Relaxed structures: Au2Sn3

One point defect at a time was put into Au2Sn3: Sn vacancy (4-fold site); Au vacancy. The perfect cell has 40 atoms. Its lattice was held, and the atoms relaxed.

A neutral Sn vacancy (4-fold site) in Au2Sn3 (P63/mmc), 40-atom cell, relaxed in r2SCAN:
{"group": "P3m1", "cell": {"a": 9.213, "c": 13.237}, "sites": [["Au", "1a", 0, 0, 0.1351], ["Au", "1a", 0, 0, 0.3495], ["Au", "1c", "2/3", "1/3", 0.6406], ["Au", "1c", "2/3", "1/3", 0.853], ["Au", "3d", 0.0103, 0.5051, 0.3603], ["Au", "3d", 0.1668, 0.3335, 0.8589], ["Au", "3d", 0.1681, 0.3361, 0.6447], ["Au", "3d", 0.5, 0, 0.1436], ["Sn", "1a", 0, 0, 0.9227], ["Sn", "1b", "1/3", "2/3", 0.2642], ["Sn", "1b", "1/3", "2/3", 0.757], ["Sn", "1c", "2/3", "1/3", 0.0716], ["Sn", "1c", "2/3", "1/3", 0.4231], ["Sn", "3d", 0.0008, 0.5004, 0.5722], ["Sn", "3d", 0.1559, 0.3119, 0.4359], ["Sn", "3d", 0.1681, 0.3361, 0.0736], ["Sn", "3d", 0.323, 0.1615, 0.7374], ["Sn", "3d", 0.3341, 0.1671, 0.2512], ["Sn", "3d", 0.5018, 0.0035, 0.925]]}

A neutral Sn vacancy (4-fold site) in Au2Sn3 (P63/mmc), 40-atom cell, relaxed in PBEsol:
{"group": "P3m1", "cell": {"a": 9.171, "c": 13.098}, "sites": [["Au", "1a", 0, 0, 0.1352], ["Au", "1a", 0, 0, 0.3483], ["Au", "1c", "2/3", "1/3", 0.6412], ["Au", "1c", "2/3", "1/3", 0.8531], ["Au", "3d", 0.0097, 0.5049, 0.36], ["Au", "3d", 0.1668, 0.3337, 0.8583], ["Au", "3d", 0.1675, 0.3349, 0.6449], ["Au", "3d", 0.5, 0, 0.1443], ["Sn", "1a", 0, 0, 0.9221], ["Sn", "1b", "1/3", "2/3", 0.2624], ["Sn", "1b", "1/3", "2/3", 0.7551], ["Sn", "1c", "2/3", "1/3", 0.0726], ["Sn", "1c", "2/3", "1/3", 0.4227], ["Sn", "3d", 0.0012, 0.5006, 0.5733], ["Sn", "3d", 0.156, 0.3119, 0.4351], ["Sn", "3d", 0.1681, 0.3361, 0.0743], ["Sn", "3d", 0.3234, 0.1617, 0.7381], ["Sn", "3d", 0.3344, 0.1672, 0.2514], ["Sn", "3d", 0.5017, 0.0034, 0.9243]]}

A neutral Au vacancy in Au2Sn3 (P63/mmc), 40-atom cell, relaxed in r2SCAN:
{"group": "P3m1", "cell": {"a": 9.213, "c": 13.237}, "sites": [["Au", "1a", 0, 0, 0.3498], ["Au", "1c", "2/3", "1/3", 0.6431], ["Au", "1c", "2/3", "1/3", 0.8601], ["Au", "3d", 0.0058, 0.5029, 0.1407], ["Au", "3d", 0.1664, 0.3327, 0.6415], ["Au", "3d", 0.1679, 0.3357, 0.859], ["Au", "3d", 0.5006, 0.0013, 0.3561], ["Sn", "1a", 0, 0, 0.571], ["Sn", "1a", 0, 0, 0.9333], ["Sn", "1b", "1/3", "2/3", 0.2391], ["Sn", "1b", "1/3", "2/3", 0.7472], ["Sn", "1c", "2/3", "1/3", 0.0745], ["Sn", "1c", "2/3", "1/3", 0.4241], ["Sn", "3d", 0.0046, 0.5023, 0.9299], ["Sn", "3d", 0.1505, 0.301, 0.0803], ["Sn", "3d", 0.1661, 0.3323, 0.4241], ["Sn", "3d", 0.3242, 0.1621, 0.2484], ["Sn", "3d", 0.331, 0.1655, 0.7527], ["Sn", "3d", 0.5003, 0.0007, 0.5727]]}

A neutral Au vacancy in Au2Sn3 (P63/mmc), 40-atom cell, relaxed in PBEsol:
{"group": "P3m1", "cell": {"a": 9.171, "c": 13.098}, "sites": [["Au", "1a", 0, 0, 0.3472], ["Au", "1c", "2/3", "1/3", 0.6437], ["Au", "1c", "2/3", "1/3", 0.8603], ["Au", "3d", 0.006, 0.503, 0.1413], ["Au", "3d", 0.1661, 0.3323, 0.6418], ["Au", "3d", 0.1677, 0.3355, 0.8587], ["Au", "3d", 0.5005, 0.001, 0.3562], ["Sn", "1a", 0, 0, 0.5707], ["Sn", "1a", 0, 0, 0.9303], ["Sn", "1b", "1/3", "2/3", 0.2395], ["Sn", "1b", "1/3", "2/3", 0.7478], ["Sn", "1c", "2/3", "1/3", 0.076], ["Sn", "1c", "2/3", "1/3", 0.4239], ["Sn", "3d", 0.0049, 0.5025, 0.9295], ["Sn", "3d", 0.1492, 0.2985, 0.0814], ["Sn", "3d", 0.1659, 0.3318, 0.423], ["Sn", "3d", 0.3263, 0.1631, 0.2483], ["Sn", "3d", 0.3315, 0.1658, 0.7524], ["Sn", "3d", 0.5002, 0.0004, 0.5737]]}
